Relaxed structures: Pm-3m ScAl3(100) on F-43m BN(100)

4 cells of ScAl3(100) on 10 of BN(100), with [001] along [02-1]; the film is strained by −1.1% and −1.1% in the plane and +0.9% along its normal. The learned potential PET-MAD placed the film on the substrate, for up to three pairs of terminations. DFT then relaxed up to 6 Å on each side of the interface, with the rest of the substrate held and the rest of the film rigid, and the same atoms of each slab alone.

The strained slab of Pm-3m ScAl3(100) alone (36 Al and 12 Sc atoms), relaxed in r2SCAN+rVV10:
48
Lattice="-2.5531 7.6592 0 -7.6592 -2.5531 0 0 0 24" pbc="T T F"
Sc -5.77 1.932 6.803
Sc -1.94 3.209 6.803
Sc -7.046 5.762 6.803
Sc -3.216 7.038 6.803
Al -7.046 -0.621 6.94
Al -3.216 0.656 6.94
Al -8.323 3.209 6.94
Al -4.493 4.485 6.94
Al -5.131 0.017 8.879
Al -7.684 1.294 8.879
Al -1.302 1.294 8.879
Al -3.855 2.571 8.879
Al -6.408 3.847 8.879
Al -8.961 5.124 8.879
Al -2.578 5.123 8.879
Al -5.131 6.4 8.879
Sc -5.769 1.932 10.942
Sc -1.94 3.208 10.942
Sc -7.046 5.761 10.942
Sc -3.216 7.038 10.942
Al -7.046 -0.621 10.956
Al -3.217 0.655 10.956
Al -8.323 3.208 10.956
Al -4.493 4.485 10.956
Al -5.133 0.015 13.008
Al -7.683 1.295 13.009
Al -1.303 1.292 13.008
Al -3.853 2.571 13.009
Al -6.409 3.845 13.008
Al -8.96 5.124 13.009
Al -2.58 5.122 13.008
Al -5.13 6.401 13.009
Sc -5.772 1.931 15.048
Sc -1.942 3.208 15.048
Sc -7.048 5.761 15.048
Sc -3.219 7.038 15.048
Al -7.047 -0.621 15.108
Al -3.218 0.655 15.108
Al -8.324 3.208 15.108
Al -4.494 4.485 15.108
Al -5.132 0.017 17.168
Al -7.685 1.297 17.169
Al -1.302 1.293 17.168
Al -3.856 2.574 17.169
Al -6.409 3.846 17.168
Al -8.962 5.127 17.169
Al -2.579 5.123 17.168
Al -5.132 6.403 17.169

The interface (36 Al, 80 B, 80 N and 12 Sc atoms), relaxed in r2SCAN+rVV10:
208
Lattice="-2.5531 7.6592 0 -7.6592 -2.5531 0 0 0 40.32" pbc="T T F"
B -5.109 0.002 7.223
B -0.003 0.002 7.223
B -7.662 2.555 7.223
B -2.556 2.555 7.223
B -5.109 5.108 7.223
N -7.661 -1.284 7.607
N -5.107 -1.267 7.604
N -7.66 1.286 7.604
N -5.107 1.27 7.607
N -2.554 1.286 7.604
N -7.661 3.823 7.607
N -5.107 3.839 7.604
N -2.554 3.823 7.607
N -5.107 6.376 7.607
N -2.554 6.392 7.604
B -6.383 -1.276 8.511
B -3.828 -1.276 8.511
B -6.382 1.277 8.511
B -3.83 1.277 8.511
B -1.276 1.277 8.511
B -8.935 3.831 8.511
B -6.383 3.83 8.511
B -3.828 3.83 8.511
B -1.277 3.83 8.511
B -3.83 6.383 8.511
N -6.395 0 9.418
N -3.817 0 9.419
N -1.289 0 9.418
N -8.948 2.553 9.418
N -6.37 2.553 9.419
N -3.842 2.553 9.418
N -1.264 2.553 9.419
N -8.923 5.106 9.419
N -6.395 5.106 9.418
N -3.817 5.106 9.419
B -7.658 0.001 10.326
B -5.106 0 10.325
B -2.552 0.001 10.326
B 0 0 10.325
B -7.659 2.553 10.325
B -5.105 2.554 10.326
B -2.553 2.553 10.325
B -7.658 5.107 10.326
B -5.106 5.106 10.325
B -2.552 5.107 10.326
N -7.659 -1.276 11.215
N -5.106 -1.276 11.215
N -7.659 1.276 11.215
N -5.106 1.277 11.215
N -2.553 1.276 11.215
N -7.659 3.83 11.215
N -5.106 3.83 11.215
N -2.553 3.83 11.215
N -5.106 6.383 11.215
N -2.553 6.383 11.215
B -6.383 -1.276 12.118
B -3.83 -1.276 12.118
B -6.383 1.276 12.118
B -3.83 1.276 12.118
B -1.276 1.277 12.118
B -8.936 3.83 12.118
B -6.383 3.83 12.118
B -3.83 3.83 12.118
B -1.276 3.83 12.118
B -3.83 6.383 12.118
N -6.383 0 13.02
N -3.83 0 13.02
N -1.276 0 13.02
N -8.936 2.553 13.02
N -6.383 2.553 13.02
N -3.83 2.553 13.02
N -1.276 2.553 13.02
N -8.936 5.106 13.02
N -6.383 5.106 13.02
N -3.83 5.106 13.02
B -7.659 0 13.923
B -5.106 0 13.923
B -2.553 0 13.923
B 0 0 13.923
B -7.659 2.553 13.923
B -5.106 2.553 13.923
B -2.553 2.553 13.923
B -7.659 5.106 13.923
B -5.106 5.106 13.923
B -2.553 5.106 13.923
N -7.659 -1.276 14.826
N -5.106 -1.276 14.826
N -7.659 1.276 14.826
N -5.106 1.277 14.826
N -2.553 1.276 14.826
N -7.659 3.83 14.826
N -5.106 3.83 14.826
N -2.553 3.83 14.826
N -5.106 6.383 14.826
N -2.553 6.383 14.826
B -6.383 -1.276 15.728
B -3.83 -1.276 15.728
B -6.383 1.276 15.728
B -3.83 1.276 15.728
B -1.276 1.277 15.728
B -8.936 3.83 15.728
B -6.383 3.83 15.728
B -3.83 3.83 15.728
B -1.276 3.83 15.728
B -3.83 6.383 15.728
N -6.383 0 16.631
N -3.83 0 16.631
N -1.276 0 16.631
N -8.936 2.553 16.631
N -6.383 2.553 16.631
N -3.83 2.553 16.631
N -1.276 2.553 16.631
N -8.936 5.106 16.631
N -6.383 5.106 16.631
N -3.83 5.106 16.631
B -7.657 -2.552 17.531
B -7.658 0.002 17.538
B -5.109 0.005 17.533
B -2.555 0.001 17.531
B -7.66 2.551 17.531
B -5.106 2.551 17.534
B -2.551 2.552 17.529
B -7.66 5.108 17.534
B -5.107 5.105 17.529
B -2.552 5.103 17.531
N -7.66 -1.28 18.444
N -5.11 -1.261 18.435
N -7.657 1.283 18.442
N -5.108 1.269 18.44
N -2.552 1.286 18.434
N -7.66 3.82 18.432
N -5.105 3.832 18.426
N -2.547 3.817 18.43
N -5.108 6.378 18.424
N -2.552 6.391 18.43
B -6.378 -1.269 19.342
B -3.83 -1.268 19.333
B -8.933 1.271 19.339
B -3.828 1.277 19.345
B -1.288 1.261 19.341
B -8.935 3.829 19.327
B -6.376 3.824 19.331
B -3.826 3.816 19.327
B -3.836 6.383 19.322
B -6.38 1.294 19.356
N -3.779 -0.002 20.243
N -1.325 -0.012 20.238
N -8.964 2.544 20.244
N -3.874 2.555 20.235
N -8.903 5.115 20.239
N -6.42 5.109 20.204
N -3.79 5.098 20.197
N -6.414 0.019 20.274
N -6.342 2.564 20.26
N -1.248 2.553 20.26
B -7.667 -0.076 21.022
B -7.646 5.063 20.984
B -2.565 5.146 20.971
B -2.549 -0.087 21.108
B -5.1 2.608 21.126
Al -5.031 0.209 21.647
Al -2.612 2.392 21.637
Al -5.1 5.069 21.587
Al -2.593 7.628 21.625
Al -7.63 2.64 21.679
Al -2.563 5.348 23.035
Al -7.678 -0.346 23.117
Al -7.646 5.238 23.054
Sc -2.697 -0.444 23.593
Sc -4.867 2.815 23.611
Al -5.616 0.219 24.812
Sc -8.192 1.844 24.834
Al -2.006 1.918 24.946
Sc -7.168 -2.312 24.962
Al -6.89 4.373 25.241
Al -3.418 5.397 25.308
Al -3.853 1.058 26.917
Al -6.292 2.291 26.94
Al -5.115 -1.436 26.989
Al -7.677 -0.201 26.965
Al -1.42 -0.183 26.972
Al -8.954 3.593 27.048
Al -2.589 3.57 27.009
Al -5.171 4.883 27.128
Sc -7.05 -2.128 29.108
Sc -3.22 -0.852 29.108
Al -5.773 0.425 29.108
Sc -8.327 1.701 29.108
Al -1.944 1.701 29.108
Sc -4.497 2.978 29.108
Al -7.05 4.254 29.108
Al -3.22 5.531 29.108
Al -5.134 -1.483 31.188
Al -7.687 -0.21 31.188
Al -1.304 -0.207 31.188
Al -3.857 1.066 31.188
Al -6.41 2.346 31.188
Al -8.963 3.619 31.188
Al -2.581 3.623 31.188
Al -5.133 4.896 31.188
Sc -7.05 -2.125 33.212
Sc -3.22 -0.848 33.212
Al -5.772 0.43 33.231
Sc -8.327 1.705 33.212
Al -1.943 1.706 33.231
Sc -4.497 2.982 33.212
Al -7.049 4.26 33.231
Al -3.219 5.536 33.231

The strained slab of Pm-3m ScAl3(100) alone (36 Al and 12 Sc atoms), relaxed in r2SCAN+rVV10:
48
Lattice="-2.5531 7.6592 0 -7.6592 -2.5531 0 0 0 24" pbc="T T F"
Al -5.12 -1.412 6.824
Al -7.673 -0.136 6.824
Al -1.29 -0.135 6.824
Al -3.844 1.141 6.823
Al -6.396 2.418 6.823
Al -8.95 3.693 6.824
Al -2.567 3.693 6.824
Al -5.119 4.97 6.824
Sc -7.034 -2.051 8.929
Sc -3.205 -0.774 8.929
Al -5.758 0.502 8.853
Sc -8.311 1.779 8.929
Al -1.928 1.779 8.853
Sc -4.481 3.055 8.929
Al -7.034 4.332 8.853
Al -3.205 5.608 8.853
Al -5.119 -1.413 10.993
Al -7.672 -0.136 10.994
Al -1.289 -0.136 10.993
Al -3.842 1.14 10.993
Al -6.396 2.417 10.993
Al -8.948 3.693 10.993
Al -2.566 3.694 10.993
Al -5.119 4.97 10.993
Sc -7.033 -2.051 13.047
Sc -3.203 -0.774 13.047
Al -5.756 0.502 13.047
Sc -8.309 1.779 13.047
Al -1.926 1.778 13.047
Sc -4.48 3.055 13.047
Al -7.032 4.331 13.047
Al -3.203 5.608 13.047
Al -5.117 -1.406 15.127
Al -7.669 -0.133 15.127
Al -1.287 -0.13 15.127
Al -3.84 1.144 15.127
Al -6.393 2.424 15.127
Al -8.946 3.697 15.127
Al -2.564 3.7 15.127
Al -5.116 4.973 15.127
Sc -7.033 -2.047 17.151
Sc -3.203 -0.771 17.151
Al -5.755 0.507 17.17
Sc -8.309 1.782 17.151
Al -1.926 1.784 17.17
Sc -4.48 3.059 17.151
Al -7.032 4.337 17.17
Al -3.202 5.614 17.17

The interface (36 Al, 80 B, 80 N and 12 Sc atoms), relaxed in r2SCAN+rVV10:
208
Lattice="-2.5531 7.6592 0 -7.6592 -2.5531 0 0 0 40.32" pbc="T T F"
N -5.109 -1.272 7.152
N -7.662 1.281 7.152
N -2.555 1.281 7.152
N -5.109 3.834 7.152
N -2.556 6.387 7.152
B -6.102 -1.276 8.106
B -4.116 -1.275 8.106
B -8.655 1.277 8.106
B -6.669 1.278 8.106
B -3.549 1.277 8.106
B -1.563 1.278 8.106
B -9.222 3.831 8.106
B -6.102 3.83 8.106
B -4.116 3.831 8.106
B -3.549 6.383 8.106
N -6.384 0 8.931
N -3.83 0 8.931
N -1.278 0 8.931
N -8.937 2.553 8.931
N -6.383 2.553 8.931
N -3.831 2.553 8.931
N -1.277 2.553 8.931
N -8.936 5.106 8.931
N -6.384 5.106 8.931
N -3.83 5.106 8.931
B -7.659 -2.532 9.855
B -7.659 -0.02 9.855
B -5.106 0.021 9.855
B -2.553 -0.02 9.855
B -5.106 2.533 9.855
B -7.659 2.574 9.855
B -2.553 2.574 9.855
B -7.659 5.086 9.855
B -5.106 5.127 9.855
B -2.553 5.086 9.855
N -7.66 -1.277 10.746
N -5.107 -1.276 10.736
N -7.66 1.277 10.736
N -5.107 1.276 10.746
N -2.554 1.277 10.736
N -7.66 3.829 10.746
N -5.107 3.83 10.736
N -2.554 3.829 10.746
N -5.107 6.383 10.746
N -2.554 6.383 10.736
B -6.383 -1.276 11.645
B -3.83 -1.276 11.645
B -6.383 1.276 11.645
B -3.83 1.276 11.645
B -1.276 1.277 11.645
B -8.936 3.83 11.645
B -6.383 3.83 11.645
B -3.83 3.83 11.645
B -1.276 3.83 11.645
B -3.83 6.383 11.645
N -6.383 0 12.548
N -3.83 0 12.548
N -1.276 0 12.548
N -8.936 2.553 12.548
N -6.383 2.553 12.548
N -3.83 2.553 12.548
N -1.276 2.553 12.548
N -8.936 5.106 12.548
N -6.383 5.106 12.548
N -3.83 5.106 12.548
B -7.659 0 13.45
B -5.106 0 13.45
B -2.553 0 13.45
B 0 0 13.45
B -7.659 2.553 13.45
B -5.106 2.553 13.45
B -2.553 2.553 13.45
B -7.659 5.106 13.45
B -5.106 5.106 13.45
B -2.553 5.106 13.45
N -7.659 -1.276 14.353
N -5.106 -1.276 14.353
N -7.659 1.276 14.353
N -5.106 1.277 14.353
N -2.553 1.276 14.353
N -7.659 3.83 14.353
N -5.106 3.83 14.353
N -2.553 3.83 14.353
N -5.106 6.383 14.353
N -2.553 6.383 14.353
B -6.383 -1.276 15.256
B -3.83 -1.276 15.256
B -6.383 1.276 15.256
B -3.83 1.276 15.256
B -1.276 1.277 15.256
B -8.936 3.83 15.256
B -6.383 3.83 15.256
B -3.83 3.83 15.256
B -1.276 3.83 15.256
B -3.83 6.383 15.256
N -6.383 0 16.158
N -3.83 0 16.158
N -1.276 0 16.158
N -8.936 2.553 16.158
N -6.383 2.553 16.158
N -3.83 2.553 16.158
N -1.276 2.553 16.158
N -8.936 5.106 16.158
N -6.383 5.106 16.158
N -3.83 5.106 16.158
B -7.659 0 17.061
B -5.106 0 17.061
B -2.553 0 17.061
B 0 0 17.061
B -7.659 2.553 17.061
B -5.106 2.553 17.061
B -2.553 2.553 17.061
B -7.659 5.106 17.061
B -5.106 5.106 17.061
B -2.553 5.106 17.061
N -7.653 1.269 17.948
N -5.113 3.834 17.943
N -2.554 3.831 17.924
N -7.645 -1.281 17.994
N -5.104 -1.274 17.987
N -5.092 1.268 17.956
N -2.547 1.269 17.968
N -7.673 3.834 17.953
N -5.118 6.391 17.987
N -2.557 6.391 17.968
B -6.357 1.272 18.85
B -6.409 3.822 18.84
B -3.828 3.842 18.8
B -1.283 3.817 18.805
B -6.351 -1.269 18.927
B -3.853 -1.278 18.917
B -3.817 1.275 18.868
B -1.274 1.265 18.887
B -8.944 3.835 18.87
B -3.833 6.4 18.88
N -8.953 2.524 19.717
N -6.381 2.544 19.701
N -3.813 2.59 19.706
N -1.292 2.563 19.74
N -3.827 5.106 19.734
N -6.36 0.04 19.819
N -3.838 0.032 19.847
N -1.273 -0.003 19.825
N -8.907 5.081 19.842
N -6.398 5.061 19.785
B -2.563 4.921 20.521
B -7.673 2.398 20.582
B -5.086 2.699 20.564
B -2.558 2.725 20.552
B -5.112 5.003 20.633
B -7.615 -2.423 20.723
B -2.562 -0.117 20.738
B -7.684 0.114 20.651
B -7.626 4.895 20.742
B -5.114 0.231 20.769
N -2.585 3.852 21.479
N -7.689 -1.16 21.56
N -5.075 1.615 21.594
N -7.634 3.519 21.555
N -5.159 6.253 21.581
Al -4.604 -1.301 22.581
Al -1.075 0.235 22.737
Al -3.526 1.331 22.73
Al -6.174 2.856 22.65
Al -8.925 3.96 22.841
Al -7.392 0.031 22.965
Al -4.72 5.192 23.045
Al -2.245 3.875 23.235
Al -6.706 -1.819 24.922
Al -2.934 -0.58 24.924
Sc -5.443 0.69 24.939
Al -7.982 2.001 24.941
Sc -1.67 1.938 25.038
Al -4.189 3.242 24.979
Sc -6.738 4.542 24.974
Sc -2.888 5.868 25.04
Al -4.823 -1.208 27.012
Al -7.365 0.078 27.008
Al -0.991 0.075 27.044
Al -3.56 1.333 27.035
Al -6.1 2.62 27.02
Al -8.643 3.905 27.036
Al -2.266 3.898 27.039
Al -4.829 5.178 27.026
Al -6.735 -1.846 29.075
Al -2.905 -0.569 29.075
Sc -5.458 0.707 29.075
Al -8.011 1.984 29.075
Sc -1.629 1.984 29.075
Al -4.181 3.26 29.075
Sc -6.735 4.537 29.075
Sc -2.905 5.813 29.075
Al -4.819 -1.204 31.156
Al -7.372 0.076 31.155
Al -0.989 0.072 31.156
Al -3.542 1.352 31.155
Al -6.095 2.625 31.156
Al -8.649 3.905 31.155
Al -2.265 3.902 31.156
Al -4.819 5.182 31.155
Al -6.734 -1.841 33.198
Al -2.904 -0.564 33.198
Sc -5.459 0.711 33.179
Al -8.01 1.989 33.198
Sc -1.629 1.988 33.179
Al -4.181 3.266 33.198
Sc -6.735 4.541 33.179
Sc -2.905 5.817 33.179
